Relaxed surfaces of CaZnSn (P63/mmc)

Miller indices refer to the conventional cell with roughly a = 4.6 Å, c = 8.2 Å. A slab's termination, or an adsorbate's site, needn't be the most stable one. Unless it was free, the lattice is the bulk crystal's, which may come from another functional.

A (10-12) slab (10 Ca, 10 Sn and 10 Zn atoms), relaxed in r2SCAN with the first 6 atoms held:
30
Lattice="4.5381 0 0 0 11.5306 0 0 0 27.4802" pbc="T T F"
Sn 0 1.057 13.261
Zn 2.269 6.823 13.261
Ca 2.269 3.493 13.74
Ca 0 9.259 13.74
Zn 2.269 0.164 14.219
Sn 0 5.93 14.219
Sn 0 7.035 7.75
Ca 2.269 9.323 7.916
Ca 0 3.693 7.957
Zn 2.269 1.538 8.293
Sn 0 0.19 8.683
Zn 2.269 6.022 8.704
Zn 0 9.076 9.946
Sn 2.269 3.712 10.271
Zn 0 2.324 10.86
Ca 0 6.032 10.999
Ca 2.269 0.143 11.096
Sn 2.269 8.567 11.317
Sn 2.269 9.95 16.163
Ca 2.269 6.843 16.384
Ca 0 0.955 16.481
Zn 0 4.663 16.62
Sn 2.269 3.275 17.209
Zn 0 9.441 17.534
Zn 2.269 0.965 18.777
Sn 0 6.797 18.797
Zn 2.269 5.449 19.188
Ca 0 3.293 19.523
Ca 2.269 9.195 19.564
Sn 0 11.482 19.73

A (0001) slab (8 Ca, 8 Sn and 8 Zn atoms), relaxed in r2SCAN with the first 10 atoms held:
24
Lattice="4.5381 0 0 0 7.8602 0 0 0 31.8927" pbc="T T F"
Sn 2.269 1.31 13.837
Zn 0 2.62 13.837
Sn 0 5.24 13.837
Zn 2.269 6.55 13.837
Ca 0 0 15.946
Ca 2.269 3.93 15.946
Zn 2.269 1.31 18.055
Sn 0 2.62 18.055
Zn 0 5.24 18.055
Sn 2.269 6.55 18.055
Ca 0 0.112 7.958
Sn 2.269 6.521 9.443
Zn 0 5.211 9.575
Sn 0 2.639 9.691
Zn 2.269 1.337 9.82
Ca 2.269 3.957 11.696
Ca 0 7.845 11.771
Ca 2.269 3.945 20.122
Ca 0 7.833 20.197
Zn 0 2.593 22.073
Sn 2.269 1.291 22.202
Zn 2.269 6.579 22.317
Sn 0 5.269 22.449
Ca 2.269 3.818 23.935

A (10-13) slab (10 Ca, 10 Sn and 10 Zn atoms), relaxed in r2SCAN with the first 10 atoms held:
30
Lattice="4.5381 0 0 2.269 14.4976 0 0 0 26.2642" pbc="T T F"
Sn 4.538 5.813 11.131
Zn 2.269 4.747 11.893
Ca 2.269 8.105 12.084
Zn 2.269 11.463 12.274
Sn 4.538 10.398 13.037
Ca 4.538 13.756 13.227
Sn 2.269 2.617 13.418
Zn 4.538 1.551 14.18
Ca 4.538 4.909 14.371
Zn 4.538 8.267 14.561
Ca 4.538 0.587 7.85
Sn 2.269 2.57 8.437
Zn 4.538 4 8.477
Ca 2.269 5.998 8.741
Sn 2.269 9.23 8.906
Zn 4.538 8.131 9.693
Ca 4.538 11.285 9.788
Zn 2.269 0.44 10.196
Sn 2.269 13.58 10.614
Ca 4.538 2.465 11.121
Ca 2.269 10.707 15.278
Sn 2.269 7.155 15.374
Sn 2.269 13.873 15.733
Zn 4.538 12.691 16.468
Ca 2.269 1.609 16.689
Zn 2.269 4.79 16.72
Sn 4.538 3.713 17.52
Sn 4.538 10.192 17.541
Zn 2.269 8.927 17.635
Ca 4.538 6.891 17.72

A (20-23) slab (14 Ca, 14 Sn and 14 Zn atoms), relaxed in r2SCAN with the first 15 atoms held:
42
Lattice="4.5381 0 0 2.269 20.5839 0 0 0 26.5637" pbc="T T F"
Sn 4.538 13.602 11.537
Ca 2.269 16.082 11.671
Sn 4.538 18.561 11.805
Zn 2.269 7.894 12.342
Ca 4.538 10.373 12.476
Zn 2.269 12.852 12.611
Sn 4.538 2.185 13.148
Ca 2.269 4.664 13.282
Sn 4.538 7.143 13.416
Zn 4.538 17.06 13.953
Ca 2.269 19.539 14.087
Zn 2.269 1.435 14.221
Sn 2.269 11.351 14.758
Ca 4.538 13.831 14.893
Sn 2.269 16.31 15.027
Ca 4.538 18.669 8.342
Zn 2.269 2.022 8.354
Sn 2.269 16.364 8.431
Sn 4.538 0.619 8.738
Zn 4.538 10.479 9.446
Ca 2.269 12.806 9.367
Zn 4.538 15.439 9.453
Sn 2.269 4.34 9.689
Ca 4.538 6.735 10.03
Sn 2.269 9.293 9.996
Zn 2.269 19.014 10.426
Zn 4.538 3.244 10.622
Ca 2.269 1.049 11.137
Zn 4.538 5.414 15.432
Ca 2.269 8.176 15.659
Zn 4.538 11.155 16.203
Ca 4.538 2.279 16.491
Sn 4.538 20.481 16.561
Sn 2.269 4.718 16.722
Zn 2.269 19.315 17.106
Zn 2.269 14.661 17.159
Ca 4.538 17.095 17.214
Sn 4.538 9.208 18.072
Sn 4.538 13.807 18.187
Ca 2.269 11.61 18.329
Ca 4.538 6.062 18.497
Zn 2.269 8.153 18.784
